Relaxed structures: F-43m HoAuSn(110) on F-43m BP(110)

1 cell of HoAuSn(110) on 2 of BP(110), with [1-10] along [001]; the film is strained by −3.5% and −3.5% in the plane and +3.1% along its normal. The learned potential PET-MAD placed the film on the substrate, for up to three pairs of terminations. DFT then relaxed up to 6 Å on each side of the interface, with the rest of the substrate held and the rest of the film rigid, and the same atoms of each slab alone.

The interface (10 Au, 28 B, 10 Ho, 28 P and 10 Sn atoms), relaxed in r2SCAN+rVV10:
86
Lattice="0 4.527 0 -6.4021 0 0 0 0 60.48" pbc="T T F"
P -3.201 1.087 7.633
P 0 1.087 7.633
B -4.801 2.029 8.104
B -1.599 2.029 8.104
B -3.201 0.004 9.352
B 0 0.004 9.352
P -4.801 3.427 9.374
P -1.6 3.427 9.374
P -6.401 1.128 10.972
P -3.2 1.128 10.972
B -4.801 2.262 10.985
B -1.599 2.262 10.985
B -3.201 0 12.578
B 0 0 12.578
P -4.802 3.395 12.578
P -1.601 3.395 12.578
P -3.201 1.132 14.179
P 0 1.132 14.179
B -4.802 2.264 14.179
B -1.601 2.264 14.179
B -3.201 0 15.779
B 0 0 15.779
P -4.802 3.395 15.779
P -1.601 3.395 15.779
P -3.201 1.132 17.38
P 0 1.132 17.38
B -4.802 2.264 17.38
B -1.601 2.264 17.38
B -3.201 0 18.98
B 0 0 18.98
P -4.802 3.395 18.98
P -1.601 3.395 18.98
P -3.201 1.132 20.581
P 0 1.132 20.581
B -4.802 2.264 20.581
B -1.601 2.264 20.581
B -3.201 0 22.181
B 0 0 22.181
P -4.802 3.395 22.181
P -1.601 3.395 22.181
P -3.204 1.129 23.792
P -0.005 1.132 23.782
B -4.804 2.261 23.782
B -1.606 2.262 23.784
P -4.803 3.394 25.384
P -1.612 3.388 25.4
B -3.21 4.52 25.395
B -0.006 4.516 25.374
P -3.227 1.107 27.022
P -6.4 1.155 26.976
B -1.627 2.212 26.988
B -4.797 2.259 26.966
B -0.004 4.39 28.355
P -1.592 3.424 28.531
B -3.228 4.491 28.614
P -4.82 3.319 28.667
Ho -5.56 1.017 30.488
Sn -2.57 0.828 30.842
Au -1.092 3.089 30.907
Au -4.374 0.846 33.143
Sn -5.95 3.121 33.165
Ho -2.716 3.107 33.22
Ho -5.871 0.857 35.592
Sn -2.737 0.857 35.59
Au -1.128 3.121 35.592
Au -4.329 0.857 38.011
Sn -5.938 3.12 38.009
Ho -2.67 3.12 38.011
Ho -5.871 0.857 40.431
Sn -2.737 0.857 40.429
Au -1.128 3.121 40.431
Sn -5.938 3.12 42.849
Au -4.329 0.857 42.85
Ho -2.67 3.12 42.851
Ho -5.871 0.857 45.27
Sn -2.737 0.857 45.268
Au -1.128 3.121 45.27
Au -4.329 0.857 47.689
Sn -5.938 3.12 47.688
Ho -2.67 3.12 47.69
Sn -2.706 0.857 50.124
Au -1.102 3.119 50.131
Ho -5.839 0.855 50.156
Au -4.463 0.852 52.588
Ho -2.672 3.119 52.555
Sn -6.006 3.113 52.776

The strained slab of F-43m HoAuSn(110) alone (10 Au, 10 Ho and 10 Sn atoms), relaxed in r2SCAN+rVV10:
30
Lattice="0 4.527 0 -6.4021 0 0 0 0 35.84" pbc="T T F"
Sn -2.918 0.837 6.753
Ho -5.994 0.837 7.101
Au -1.331 3.1 7.096
Au -4.374 0.838 9.444
Sn -5.961 3.101 9.448
Ho -2.697 3.102 9.449
Ho -5.908 0.838 11.871
Sn -2.774 0.838 11.87
Au -1.165 3.102 11.871
Au -4.366 0.838 14.291
Sn -5.975 3.102 14.289
Ho -2.707 3.101 14.291
Ho -5.908 0.838 16.711
Sn -2.774 0.838 16.709
Au -1.165 3.102 16.71
Au -4.366 0.838 19.13
Sn -5.975 3.102 19.128
Ho -2.707 3.101 19.13
Ho -5.908 0.838 21.55
Sn -2.774 0.838 21.548
Au -1.165 3.102 21.55
Au -4.366 0.838 23.969
Sn -5.975 3.102 23.967
Ho -2.707 3.101 23.969
Ho -5.875 0.837 26.436
Sn -2.743 0.838 26.404
Au -1.139 3.101 26.411
Ho -2.709 3.1 28.835
Au -4.5 0.833 28.868
Sn -6.043 3.094 29.056
